Relaxed structures: Fm-3m Pt(100) on I4/mmm VNi3(001)

8 cells of Pt(100) on 5 of VNi3(001), with [010] along [120]; the film is strained by −1.0% and −1.0% in the plane and +1.7% along its normal. The learned potential PET-MAD placed the film on the substrate, for up to three pairs of terminations. DFT then relaxed up to 6 Å on each side of the interface, with the rest of the substrate held and the rest of the film rigid, and the same atoms of each slab alone.

The interface (Ni60Pt48V20), relaxed in r2SCAN+rVV10:
128
Lattice="3.484 6.968 0 -6.968 3.484 0 0 0 38.4" pbc="T T F"
Ni -3.482 1.743 7.024
Ni 0.002 1.743 7.024
Ni -5.225 3.484 7.024
Ni -1.741 3.484 7.024
Ni -3.482 5.227 7.024
Ni 0.002 5.227 7.024
Ni -5.224 6.968 7.024
Ni -1.741 6.968 7.024
Ni 1.743 6.968 7.024
Ni -3.482 8.711 7.024
Ni 0 0 8.678
V -1.741 1.743 8.671
Ni -3.484 3.484 8.678
Ni 0 3.484 8.678
V -5.225 5.227 8.671
V -1.741 5.227 8.671
V 1.743 5.227 8.671
Ni -3.484 6.968 8.678
Ni 0 6.968 8.678
V -1.741 8.711 8.671
Ni -3.483 1.741 10.466
Ni 0.001 1.741 10.466
Ni -5.225 3.484 10.466
Ni -1.741 3.484 10.466
Ni -3.483 5.225 10.466
Ni 0.001 5.225 10.466
Ni -5.225 6.968 10.466
Ni -1.741 6.968 10.466
Ni 1.743 6.968 10.466
Ni -3.483 8.709 10.466
V 0 0 12.222
Ni -1.742 1.742 12.222
V -3.484 3.484 12.222
V 0 3.484 12.222
Ni -5.226 5.226 12.222
Ni -1.742 5.226 12.222
Ni 1.742 5.226 12.222
V -3.484 6.968 12.222
V 0 6.968 12.222
Ni -1.742 8.71 12.222
Ni -3.484 1.742 13.999
Ni 0 1.742 13.999
Ni -5.226 3.484 13.999
Ni -1.742 3.484 13.999
Ni 1.742 3.484 13.999
Ni -3.484 5.226 13.999
Ni 0 5.226 13.999
Ni -1.742 6.968 13.999
Ni 1.742 6.968 13.999
Ni -3.484 8.71 13.999
V -1.742 1.742 15.762
Ni -6.963 3.486 15.778
Ni -3.489 3.482 15.777
Ni -0.002 3.489 15.777
V -5.23 5.23 15.772
V -1.747 5.222 15.772
V 1.747 5.229 15.772
Ni -3.484 6.968 15.764
Ni 0.002 6.963 15.777
V -1.739 8.705 15.772
Ni -3.495 5.242 17.539
Ni -5.21 6.978 17.539
Ni -1.758 6.957 17.539
Ni -3.474 8.693 17.539
Ni -0.008 1.753 17.557
Ni -5.226 3.484 17.554
Ni -1.754 3.476 17.557
Ni 0 5.226 17.554
Ni 1.754 6.975 17.557
Ni 0.007 8.698 17.556
V -3.49 3.494 19.271
V 0.011 3.489 19.271
Ni -5.246 5.24 19.328
Ni -1.757 5.205 19.327
Ni 1.757 5.245 19.328
V -0.011 6.962 19.271
Ni -1.722 8.694 19.327
V -3.479 10.44 19.271
V -3.484 6.967 19.426
Ni -1.742 1.741 19.475
Pt 0.147 1.405 21.282
Pt -3.632 2.077 21.283
Pt -1.406 3.631 21.282
Pt 1.557 3.687 21.25
Pt -3.689 5.04 21.251
Pt -1.559 6.763 21.251
Pt 1.406 6.819 21.283
Pt -3.28 8.893 21.25
Pt -5.226 3.482 23.113
Pt 0 5.224 23.113
Pt -1.742 1.74 23.348
Pt -3.484 6.966 23.453
Pt 0.903 2.604 23.584
Pt -2.606 4.386 23.585
Pt 2.605 6.063 23.585
Pt -0.903 7.845 23.585
Pt 0.001 0.866 25.442
Pt -3.485 2.615 25.442
Pt -0.867 3.483 25.442
Pt 0.868 6.966 25.442
Pt 1.716 4.358 25.474
Pt -4.359 5.199 25.474
Pt -1.716 6.091 25.474
Pt -2.609 8.734 25.474
Pt -1.742 1.74 27.42
Pt 0.871 2.611 27.42
Pt -5.226 3.482 27.42
Pt -2.613 4.353 27.42
Pt 0 5.224 27.42
Pt 2.613 6.095 27.42
Pt -3.484 6.966 27.42
Pt -0.871 7.837 27.42
Pt 0 0.868 29.412
Pt -3.484 2.61 29.412
Pt -0.871 3.481 29.412
Pt 1.742 4.352 29.412
Pt -4.355 5.223 29.412
Pt -1.742 6.094 29.412
Pt 0.871 6.965 29.412
Pt -2.613 8.707 29.412
Pt -1.744 1.741 31.355
Pt 0.869 2.612 31.355
Pt -5.228 3.483 31.355
Pt -2.615 4.354 31.355
Pt -0.002 5.225 31.355
Pt 2.611 6.096 31.355
Pt -3.486 6.967 31.355
Pt -0.873 7.838 31.355

The strained slab of Fm-3m Pt(100) alone (Pt48), relaxed in r2SCAN+rVV10:
48
Lattice="3.484 6.968 0 -6.968 3.484 0 0 0 23.04" pbc="T T F"
Pt 0 0.862 6.632
Pt -3.484 2.603 6.632
Pt -0.871 3.475 6.632
Pt 1.742 4.346 6.632
Pt -4.355 5.217 6.633
Pt -1.742 6.088 6.632
Pt 0.871 6.959 6.633
Pt -2.613 8.7 6.633
Pt -1.742 1.732 8.562
Pt 0.871 2.603 8.562
Pt -5.226 3.474 8.562
Pt -2.613 4.345 8.562
Pt 0 5.216 8.562
Pt 2.613 6.087 8.562
Pt -3.484 6.958 8.562
Pt -0.871 7.829 8.562
Pt 0.001 0.86 10.535
Pt -3.483 2.602 10.535
Pt -0.87 3.473 10.534
Pt 1.743 4.343 10.535
Pt -4.354 5.215 10.534
Pt -1.741 6.085 10.535
Pt 0.872 6.957 10.535
Pt -2.612 8.699 10.535
Pt -1.741 1.73 12.512
Pt 0.872 2.601 12.512
Pt -5.225 3.472 12.512
Pt -2.612 4.343 12.512
Pt 0.001 5.214 12.512
Pt 2.614 6.085 12.512
Pt -3.483 6.956 12.512
Pt -0.87 7.827 12.512
Pt 0.001 0.858 14.505
Pt -3.483 2.6 14.505
Pt -0.87 3.471 14.505
Pt 1.743 4.342 14.505
Pt -4.354 5.213 14.505
Pt -1.741 6.084 14.505
Pt 0.872 6.955 14.505
Pt -2.612 8.697 14.505
Pt -1.743 1.731 16.447
Pt 0.87 2.602 16.447
Pt -5.227 3.473 16.447
Pt -2.614 4.344 16.447
Pt -0.001 5.215 16.447
Pt 2.612 6.086 16.447
Pt -3.485 6.957 16.447
Pt -0.872 7.828 16.447

The interface (Ni60Pt48V20), relaxed in r2SCAN+rVV10:
128
Lattice="3.484 6.968 0 -6.968 3.484 0 0 0 38.4" pbc="T T F"
V 0.001 0.002 6.997
Ni -1.742 1.743 7.046
V -3.482 3.486 6.997
V 0.002 3.486 6.997
Ni -5.226 5.227 7.046
Ni -1.742 5.227 7.046
Ni 1.742 5.227 7.046
V -3.482 6.97 6.997
V 0.001 6.97 6.997
Ni -1.742 8.711 7.046
Ni -3.484 1.742 8.757
Ni 0 1.742 8.757
Ni -5.226 3.484 8.757
Ni -1.742 3.484 8.757
Ni 1.742 3.484 8.757
Ni -3.484 5.226 8.757
Ni 0 5.226 8.757
Ni -1.742 6.968 8.757
Ni 1.742 6.968 8.757
Ni -3.484 8.71 8.757
Ni 0.001 0.002 10.541
Ni -3.483 3.486 10.541
Ni 0.001 3.486 10.541
Ni -3.483 6.969 10.541
Ni 0.001 6.97 10.541
V -1.744 1.743 10.555
V -5.228 5.227 10.555
V -1.744 5.227 10.555
V 1.74 5.227 10.555
V -1.744 8.711 10.555
Ni -3.484 1.742 12.31
Ni 0 1.742 12.31
Ni -5.226 3.484 12.31
Ni -1.742 3.484 12.31
Ni 1.742 3.484 12.31
Ni -3.484 5.226 12.31
Ni 0 5.226 12.31
Ni -1.742 6.968 12.31
Ni 1.742 6.968 12.31
Ni -3.484 8.71 12.31
V 0 0 14.087
Ni -1.742 1.742 14.087
V -3.484 3.484 14.087
V 0 3.484 14.087
Ni -5.226 5.226 14.087
Ni -1.742 5.226 14.087
Ni 1.742 5.226 14.087
V -3.484 6.968 14.087
V 0 6.968 14.087
Ni -1.742 8.71 14.087
Ni -5.226 3.484 15.845
Ni 0 5.226 15.845
Ni 0 1.746 15.853
Ni -1.746 3.483 15.853
Ni -3.482 5.227 15.86
Ni -5.225 6.966 15.86
Ni -1.743 6.969 15.86
Ni 1.746 6.968 15.853
Ni -3.485 8.709 15.86
Ni 0 8.706 15.853
V -1.742 1.742 17.621
V -5.225 5.219 17.627
V -1.736 5.226 17.627
V 1.736 5.225 17.627
V -1.742 8.716 17.627
Ni -6.941 3.493 17.66
Ni -3.511 3.474 17.66
Ni -0.009 3.511 17.66
Ni 0.01 6.941 17.66
Ni -3.484 6.968 17.682
Ni -0.005 1.767 19.335
Ni -1.767 3.478 19.335
Ni 1.712 3.473 19.328
Ni -3.473 5.195 19.328
Ni -1.712 6.978 19.328
Ni 1.768 6.973 19.336
Ni -3.494 8.74 19.328
Ni 0.005 8.684 19.335
Ni -5.226 3.484 19.452
Ni 0 5.225 19.452
Pt -0.104 0.254 21.302
Pt -3.379 3.229 21.302
Pt -0.253 3.378 21.302
Pt 0.254 7.072 21.302
Pt 1.976 4.908 21.375
Pt -4.907 5.46 21.375
Pt -1.976 5.543 21.375
Pt -2.06 8.475 21.375
Pt -1.742 1.741 23.039
Pt -3.484 6.967 23.311
Pt -5.226 3.483 23.425
Pt 0 5.225 23.425
Pt 0.81 2.609 23.61
Pt -2.611 4.292 23.61
Pt 2.611 6.157 23.61
Pt -0.81 7.84 23.61
Pt -0.016 0.871 25.501
Pt -3.467 2.61 25.501
Pt -0.872 3.466 25.501
Pt 1.754 4.369 25.476
Pt -4.37 5.237 25.476
Pt -1.753 6.08 25.476
Pt 0.873 6.983 25.501
Pt -2.597 8.697 25.476
Pt -1.741 1.74 27.453
Pt 0.872 2.611 27.453
Pt -5.225 3.482 27.453
Pt -2.612 4.353 27.453
Pt 0.001 5.224 27.453
Pt 2.614 6.095 27.453
Pt -3.483 6.966 27.453
Pt -0.87 7.837 27.453
Pt 0.001 0.868 29.446
Pt -3.483 2.61 29.446
Pt -0.87 3.481 29.446
Pt 1.743 4.352 29.446
Pt -4.354 5.223 29.446
Pt -1.741 6.094 29.446
Pt 0.872 6.965 29.446
Pt -2.612 8.707 29.446
Pt -1.743 1.741 31.388
Pt 0.87 2.612 31.388
Pt -5.227 3.483 31.388
Pt -2.614 4.354 31.388
Pt -0.001 5.225 31.388
Pt 2.612 6.096 31.388
Pt -3.485 6.967 31.388
Pt -0.872 7.838 31.388
